Relaxed crystal structures

Rb2MnF6 (P63mc), relaxed in PBE:
{"group": "P6_3mc", "cell": {"a": 6.06, "c": 9.942}, "sites": [["Rb", "2a", 0, 0, 0], ["Rb", "2b", "1/3", "2/3", 0.2267], ["Mn", "2b", "1/3", "2/3", 0.8433], ["F", "6c", 0.1882, 0.8118, 0.7407], ["F", "6c", 0.4749, 0.5251, 0.9512]]}

RbMnAs (P4/nmm), relaxed in PBE:
{"group": "P4/nmm", "origin": 2, "cell": {"a": 4.19, "c": 11.479}, "sites": [["Mn", "2a", 0.75, 0.25, 0], ["As", "2c", 0.25, 0.25, 0.122], ["Rb", "2c", 0.25, 0.25, 0.7223]]}

RbMnSb (P4/nmm), relaxed in PBE:
{"group": "P4/nmm", "origin": 2, "cell": {"a": 4.673, "c": 8.736}, "sites": [["Mn", "2a", 0.75, 0.25, 0], ["Sb", "2c", 0.25, 0.25, 0.1723], ["Rb", "2c", 0.25, 0.25, 0.656]]}

RbMn4As3 (P4/mmm), relaxed in PBE:
{"group": "P4/mmm", "cell": {"a": 4.1, "c": 10.283}, "sites": [["Rb", "1a", 0, 0, 0], ["Mn", "4i", 0, 0.5, 0.3546], ["As", "1b", 0, 0, 0.5], ["As", "2h", 0.5, 0.5, 0.2174]]}

RbNiF3 (Pm-3m), relaxed in PBE:
{"group": "Pm-3m", "cell": {"a": 4.125}, "sites": [["Rb", "1b", 0.5, 0.5, 0.5], ["Ni", "1a", 0, 0, 0], ["F", "3d", 0.5, 0, 0]]}

RbPdF3 (Pm-3m), relaxed in PBE:
{"group": "Pm-3m", "cell": {"a": 4.355}, "sites": [["Rb", "1b", 0.5, 0.5, 0.5], ["Pd", "1a", 0, 0, 0], ["F", "3d", 0.5, 0, 0]]}

Rb3Mn2As2F (I4/mmm), relaxed in PBE:
{"group": "I4/mmm", "cell": {"a": 4.253, "c": 23.78}, "sites": [["Mn", "4d", 0, 0.5, 0.25], ["As", "4e", 0, 0, 0.309], ["Rb", "4e", 0, 0, 0.123], ["Rb", "2b", 0, 0, 0.5], ["F", "2a", 0, 0, 0]]}

Rb2Mn3Te4 (Ibam), relaxed in PBE:
{"group": "Ibam", "cell": {"a": 6.287, "b": 12.573, "c": 15.195}, "sites": [["Rb", "8j", 0.2441, 0.126, 0], ["Mn", "4b", 0.5, 0, 0.25], ["Mn", "8g", 0, 0.2501, 0.25], ["Te", "16k", 0.2422, 0.3721, 0.1469]]}

Rb2Mn5Te6 (F222), relaxed in PBE:
{"group": "F222", "cell": {"a": 6.096, "b": 18.529, "c": 15.842}, "sites": [["Rb", "8i", 0.25, 0.5925, 0.25], ["Mn", "4b", 0, 0, 0.5], ["Mn", "8f", 0, 0.1652, 0], ["Mn", "8f", 0, 0.3349, 0], ["Te", "16k", 0.2572, 0.0856, 0.1024], ["Te", "8h", 0.25, 0.25, 0.8997]]}

Rb2Mn5Te6 (Imm2), relaxed in PBE:
{"group": "Imm2", "cell": {"a": 12.832, "b": 4.359, "c": 15.828}, "sites": [["Rb", "4c", 0.1776, 0, 0.245], ["Mn", "4c", 0.3458, 0, 0.5015], ["Mn", "4c", 0.3268, 0, -0.0051], ["Mn", "2a", 0, 0, 0.498], ["Te", "2b", 0, 0.5, 0.1133], ["Te", "4c", 0.1614, 0, 0.8993], ["Te", "4c", 0.1658, 0, 0.598], ["Te", "2b", 0, 0.5, 0.3958]]}

Rb2Mn5Te6 (Cm), relaxed in PBE:
{"group": "Cm", "cell": {"a": 16.242, "b": 4.359, "c": 12.89, "beta": 103.83}, "sites": [["Rb", "2a", 0.249, 0, 0.91], ["Rb", "2a", 0.2451, 0, 0.2445], ["Mn", "2a", 0.5043, 0, 0.8474], ["Mn", "2a", 0.505, 0, 0.1601], ["Mn", "2a", 0.9962, 0, 0.672], ["Mn", "2a", 0.9949, 0, 0.3324], ["Mn", "2a", 0.4963, 0, 0.5021], ["Te", "2a", 0.6133, 0, 0.0371], ["Te", "2a", 0.9025, 0, 0.8093], ["Te", "2a", 0.9012, 0, 0.1358], ["Te", "2a", 0.5998, 0, 0.6971], ["Te", "2a", 0.599, 0, 0.368], ["Te", "2a", 0.8941, 0, 0.4723]]}
